Relaxed structures from a DFT study of these cases:
- an O vacancy near the interface of amorphous Al2O3 on bixbyite In2O3(001)
- an O vacancy with added 2 F near the interface of amorphous Al2O3 on bixbyite In2O3(001)

They can include metastable forms and reference structures, such as a clean host or a free molecule. Learned potentials proposed many of the starting structures, and made any amorphous part.

A periodic cell (Al44F2In48O137, charge +1, net moment 1 μB), relaxed in r2SCAN:
231
Lattice="10.1571 0 0 0 10.1571 0 0 0 26.5713" pbc="T T T"
O 6.684 4.106 0.068
O 2.111 4.533 0.166
O 3.893 9.344 0.333
In 0.174 4.939 1.005
In 2.625 7.715 0.972
In 0.206 9.786 1.069
In 7.946 2.699 1.168
In 2.743 2.762 1.186
In 5.294 5.397 1.173
In 7.616 7.707 1.179
In 5.258 0.496 1.299
O 9.316 1.217 2.08
O 1.203 6.403 2.122
O 6.324 9.068 2.14
O 4.247 3.972 2.201
O 3.992 6.744 2.312
O 1.714 9.13 2.413
O 3.659 1.3 2.55
O 8.806 4.146 2.478
O 6.753 6.282 2.497
O 9.082 8.633 2.472
O 6.518 1.713 2.598
O 1.397 3.616 2.599
In 7.839 0.104 3.343
In 2.675 5.209 3.311
In 10.01 2.681 3.679
In 0.488 7.734 3.662
In 5.513 7.718 3.667
In 4.932 2.65 3.767
In 2.66 0.136 4
In 7.798 5.21 4.043
O 4.007 8.704 4.742
O 1.363 1.707 4.821
O 6.456 3.663 4.814
O 9.104 6.798 4.793
O 6.789 9.172 4.847
O 8.761 1.271 4.856
O 3.669 4.12 4.889
O 1.739 6.34 4.863
O 9.222 4.024 5.249
O 6.328 6.422 5.226
O 1.253 9.104 5.207
O 4.102 1.32 5.276
In 0.161 0.497 6.227
In 2.695 2.699 6.233
In 7.788 2.693 6.227
In 5.23 4.892 6.239
In 0.16 5.579 6.223
In 2.682 7.771 6.214
In 7.757 7.77 6.213
In 5.234 9.954 6.209
O 6.343 1.36 7.172
O 1.276 4.049 7.203
O 4.11 6.439 7.192
O 9.184 9.121 7.163
O 8.74 6.359 7.548
O 3.643 9.209 7.541
O 1.718 1.286 7.578
O 9.12 1.733 7.639
O 6.809 4.123 7.551
O 1.344 6.82 7.632
O 6.415 8.748 7.622
O 4.032 3.667 7.665
In 7.753 0.172 8.4
In 2.69 5.255 8.431
In 9.967 7.799 8.746
In 0.492 2.718 8.768
In 5.577 2.7 8.772
In 4.863 7.805 8.758
In 2.679 0.183 9.11
In 7.779 5.245 9.09
O 6.423 6.825 9.823
O 6.791 1.285 9.947
O 4.012 1.757 9.929
O 9.116 3.679 9.888
O 1.333 8.777 9.882
O 8.739 9.23 9.92
O 1.706 4.165 9.978
O 3.628 6.406 9.968
O 6.364 4.063 10.299
O 9.215 6.452 10.314
O 4.087 9.172 10.323
O 1.246 1.394 10.352
In 7.759 7.804 11.243
In 5.18 0.549 11.333
In 2.672 2.746 11.331
In 7.77 2.721 11.292
In 0.147 4.922 11.318
In 5.245 5.608 11.257
In 2.672 7.854 11.317
In 0.108 10.027 11.299
O 4.131 4.083 12.194
O 6.311 9.134 12.188
O 9.168 1.404 12.391
O 1.234 6.484 12.388
O 8.728 4.16 12.646
O 6.847 6.351 12.566
O 9.089 8.786 12.648
O 1.669 9.252 12.646
O 6.392 1.805 12.655
O 4.044 6.913 12.685
O 3.555 1.402 12.822
O 1.351 3.712 12.765
In 7.67 0.135 13.426
In 2.74 5.323 13.431
In 5.629 7.683 13.8
In 4.899 2.756 13.879
In 9.921 2.847 13.919
In 0.401 7.798 13.864
In 2.346 0.325 14.21
In 7.896 5.349 14.194
F 4.261 9.413 14.44
O 3.888 4.34 14.857
O 8.881 7.07 14.908
O 6.857 8.982 14.89
O 0.917 1.609 15.132
O 6.726 3.551 15.08
O 8.569 1.106 15.217
O 6.115 6.149 15.231
O 5.633 1.268 15.291
O 2.224 6.412 15.282
O 9.395 4.311 15.367
O 1.05 9.125 15.378
Al 7.135 1.958 15.819
Al 7.928 8.139 15.963
Al 4.576 0.072 16.114
Al 10.042 0.258 16.119
O 3.172 1.154 16.17
Al 5.988 4.718 16.219
Al 3.11 5.024 16.332
O 1.65 3.987 16.468
F 3.561 8.631 16.523
Al 2.003 7.526 16.719
Al 1.833 2.182 16.757
Al 0.122 4.911 16.769
O 9.082 9.092 16.936
O 4.637 4.084 17.169
O 0.293 6.623 17.244
O 6.952 7.649 17.345
O 7.428 4.908 17.364
O 5.568 10.011 17.546
O 0.544 1.16 17.558
O 7.31 2.109 17.572
O 3.092 6.245 17.674
O 1.443 8.655 18.046
Al 9.878 8.11 18.302
Al 8.011 3.541 18.401
O 9.785 4.032 18.365
Al 7.405 6.336 18.379
O 2.403 2.815 18.516
Al 5.809 8.461 18.495
Al 4.128 3.236 18.612
Al 6.509 0.878 18.712
O 4.189 8.241 19.145
Al 0.704 0.709 19.278
O 5.913 6.492 19.27
O 4.989 1.844 19.404
Al 3.802 6.421 19.355
O 8.74 6.943 19.407
Al 2.558 8.78 19.379
Al 1.068 3.597 19.468
O 6.824 9.431 19.557
O 9.719 9.508 19.63
O 6.917 3.939 19.72
O 4.19 4.57 19.74
O 2.403 0.318 19.815
O 7.687 1.452 20.048
O 0.245 2.189 20.21
O 2.149 7.253 20.153
Al 5.883 5.264 20.617
Al 8.216 9.862 20.641
O 1.789 4.703 20.658
Al 3.903 1.017 20.782
Al 6.481 2.561 20.91
Al 8.461 6.8 21.215
O 4.34 6.302 21.252
Al 3.6 4.229 21.511
Al 1.5 6.295 21.462
Al 9.278 2.286 21.636
O 3.072 2.429 21.562
O 5.53 1.193 21.729
O 5.419 3.911 21.802
O 7.187 5.742 21.759
O 7.863 8.398 21.784
O 3.689 9.48 21.784
O 9.125 0.547 22.047
O 9.942 6.138 21.963
O 7.76 3.002 22.088
Al 3.945 7.726 22.188
O 0.177 3.375 22.628
O 2.311 7.289 22.76
Al 1.873 2.792 22.93
O 1.452 0.917 22.99
Al 6.829 4.205 23.091
O 2.795 4.459 23.096
Al 2.901 10.123 23.212
Al 6.967 8.315 23.334
Al 10.113 0.041 23.411
Al 9.864 4.961 23.389
Al 5.699 1.148 23.462
O 5.216 7.817 23.482
O 0.051 8.528 23.954
O 6.892 10.016 24.003
O 4.095 0.856 24.148
O 6.169 2.688 24.141
O 8.307 4.689 24.143
O 5.905 5.325 24.259
O 0.835 5.8 24.509
O 7.859 7.314 24.457
Al 1.704 7.59 24.489
O 2.515 9.222 24.63
O 1.728 2.981 24.708
O 9.472 1.017 24.813
Al 4.901 6.66 24.867
Al 2.455 4.764 24.952
O 3.172 6.656 25.268
Al 7.89 0.376 25.398
Al 7.416 5.685 25.371
Al 9.382 7.744 25.394
Al 0.49 2.152 25.605
O 4.281 4.374 25.602
Al 5.515 3.005 25.733
Al 3.228 0.356 25.756
O 6.012 6.793 26.306
O 0.866 7.988 26.295
O 8.561 9.15 26.324
O 6.867 1.337 26.433
O 4.261 1.871 26.482
O 8.783 6.311 26.545
O 1.603 1.049 26.556
O 9.659 3.2 26.563

A periodic cell (Al44F2In48O137), relaxed in HSE06:
231
Lattice="10.1571 0 0 0 10.1571 0 0 0 26.5713" pbc="T T T"
O 9.578 3.212 -0.001
O 6.441 3.982 0.177
O 1.941 4.494 0.242
O 3.866 9.478 0.369
In 2.673 7.768 0.947
In 7.865 2.681 1.122
In 0.083 4.948 1.07
In 7.605 7.751 1.145
In 0.206 9.829 1.074
In 2.704 2.794 1.232
In 5.284 0.569 1.254
In 5.346 5.429 1.264
O 9.306 1.234 2.104
O 1.188 6.425 2.14
O 6.31 9.089 2.134
O 4.183 4.044 2.241
O 4.001 6.791 2.33
O 1.708 9.164 2.416
O 8.736 4.13 2.48
O 6.787 6.341 2.525
O 9.068 8.66 2.475
O 3.655 1.345 2.553
O 6.49 1.726 2.634
O 1.367 3.631 2.678
In 7.82 0.122 3.326
In 2.644 5.244 3.313
In 0.478 7.759 3.645
In 9.972 2.675 3.676
In 5.514 7.764 3.664
In 4.907 2.682 3.762
In 2.656 0.159 3.988
In 7.789 5.226 4.054
O 1.343 1.707 4.833
O 6.434 3.686 4.823
O 9.102 6.81 4.8
O 4.003 8.732 4.755
O 8.74 1.277 4.866
O 3.652 4.143 4.912
O 1.727 6.364 4.875
O 6.783 9.193 4.854
O 6.316 6.442 5.232
O 1.249 9.117 5.205
O 4.091 1.34 5.279
O 9.2 4.037 5.254
In 0.151 0.505 6.217
In 2.679 2.712 6.224
In 7.771 2.702 6.22
In 5.215 4.907 6.235
In 0.154 5.591 6.212
In 2.671 7.787 6.207
In 7.749 7.784 6.204
In 5.223 9.972 6.203
O 6.335 1.368 7.177
O 1.264 4.06 7.202
O 4.095 6.45 7.195
O 9.175 9.131 7.162
O 8.733 6.371 7.547
O 3.638 9.215 7.543
O 1.708 1.296 7.581
O 9.11 1.739 7.635
O 6.794 4.128 7.551
O 1.336 6.826 7.63
O 6.405 8.763 7.62
O 4.021 3.678 7.672
In 7.747 0.181 8.389
In 2.679 5.263 8.421
In 4.855 7.809 8.746
In 9.959 7.803 8.734
In 0.486 2.723 8.758
In 5.567 2.708 8.764
In 2.67 0.185 9.103
In 7.775 5.244 9.078
O 6.412 6.82 9.812
O 6.784 1.291 9.94
O 4.012 1.749 9.926
O 9.111 3.68 9.881
O 1.326 8.778 9.872
O 8.731 9.231 9.905
O 1.699 4.166 9.966
O 3.622 6.411 9.96
O 1.244 1.397 10.344
O 6.365 4.063 10.289
O 9.21 6.451 10.305
O 4.079 9.171 10.315
In 5.236 5.6 11.241
In 7.747 7.803 11.221
In 5.181 0.543 11.319
In 2.676 2.745 11.32
In 7.76 2.717 11.284
In 0.144 4.92 11.302
In 2.672 7.851 11.308
In 0.104 10.029 11.278
O 4.126 4.079 12.173
O 6.311 9.131 12.176
O 9.154 1.397 12.379
O 1.235 6.476 12.395
O 6.842 6.345 12.542
O 8.724 4.149 12.624
O 9.079 8.789 12.611
O 1.664 9.248 12.613
O 6.386 1.788 12.655
O 1.341 3.709 12.73
O 4.046 6.9 12.677
O 3.556 1.383 12.812
In 7.667 0.117 13.418
In 2.746 5.306 13.423
In 5.641 7.655 13.789
In 0.372 7.808 13.826
In 4.894 2.701 13.899
In 9.933 2.836 13.89
In 2.354 0.293 14.196
In 7.891 5.329 14.167
F 4.265 9.358 14.457
O 3.817 4.227 14.823
O 8.874 7.05 14.864
O 6.878 8.935 14.87
O 0.918 1.593 15.096
O 6.727 3.501 15.099
O 8.562 1.07 15.21
O 6.11 6.083 15.195
O 5.628 1.206 15.32
O 9.393 4.298 15.316
O 2.282 6.345 15.3
O 1.018 9.13 15.308
Al 7.128 1.906 15.829
Al 7.951 8.11 15.961
Al 10.046 0.23 16.089
O 3.168 1.08 16.131
Al 4.572 10.15 16.146
Al 6.04 4.693 16.24
Al 3.104 4.943 16.317
O 1.628 3.926 16.444
F 3.537 8.54 16.52
Al 1.849 2.129 16.721
Al 0.115 4.872 16.727
Al 2.02 7.407 16.767
O 9.113 9.059 16.922
O 4.652 4.055 17.125
O 0.282 6.586 17.186
O 6.999 7.596 17.343
O 7.455 4.88 17.382
O 0.581 1.104 17.527
O 7.302 2.048 17.581
O 5.537 9.905 17.596
O 2.989 6.108 17.716
O 1.485 8.561 18.082
O 9.78 3.978 18.299
Al 9.913 8.09 18.306
Al 8.016 3.484 18.395
Al 7.542 6.323 18.395
O 2.454 2.758 18.453
Al 4.17 3.203 18.582
Al 5.825 8.313 18.588
Al 6.499 0.808 18.731
O 4.161 8.046 19.148
Al 0.739 0.679 19.255
O 5.002 1.809 19.398
Al 1.095 3.575 19.358
O 6.159 6.563 19.391
O 8.883 6.927 19.408
Al 2.583 8.725 19.445
Al 3.482 6.269 19.453
O 6.828 9.393 19.583
O 9.737 9.505 19.598
O 6.952 3.888 19.721
O 4.299 4.552 19.684
O 2.437 0.285 19.809
O 7.707 1.418 20.065
O 0.275 2.18 20.143
O 1.888 4.793 20.34
O 2.112 7.272 20.314
Al 5.956 5.276 20.603
Al 8.248 9.812 20.645
Al 3.922 1.015 20.795
Al 6.49 2.547 20.924
O 4.295 6.241 21.248
Al 8.572 6.766 21.228
Al 3.672 4.232 21.434
O 3.1 2.468 21.542
Al 9.256 2.248 21.552
O 5.526 1.212 21.747
O 7.317 5.664 21.726
Al 1.668 6.133 21.651
O 5.452 3.927 21.797
O 7.901 8.352 21.785
O 3.721 9.487 21.792
O 9.184 0.518 22.013
O 10.052 6.104 21.992
O 7.756 2.929 22.118
Al 3.989 7.712 22.208
O 0.143 3.375 22.498
Al 1.819 2.845 22.826
O 2.512 4.66 22.757
O 2.403 7.335 22.872
O 1.492 0.966 22.965
Al 6.937 4.221 23.091
Al 2.935 10.152 23.221
Al 6.95 8.292 23.331
Al 0.005 0.074 23.407
Al 9.955 4.945 23.393
Al 5.731 1.183 23.488
O 5.231 7.732 23.49
O 0.12 8.572 23.966
O 6.905 10.017 23.982
O 4.115 0.91 24.143
O 6.162 2.723 24.183
O 8.433 4.677 24.167
O 6.129 5.384 24.176
O 7.957 7.393 24.438
Al 1.763 7.696 24.545
O 1.641 3.131 24.604
O 0.852 5.869 24.558
O 2.501 9.345 24.672
O 9.488 1.046 24.791
Al 4.833 6.346 24.898
Al 2.324 4.846 25.119
Al 7.5 5.822 25.241
O 4.109 4.583 25.314
Al 7.925 0.341 25.381
Al 9.459 7.777 25.401
O 3.143 6.813 25.459
Al 0.462 2.243 25.585
Al 5.262 3.264 25.589
Al 3.225 0.469 25.764
O 6.031 6.715 26.294
O 0.882 8.073 26.338
O 8.618 9.145 26.322
O 4.212 2.002 26.445
O 1.585 1.166 26.544
O 6.947 1.151 26.535
O 8.792 6.344 26.542
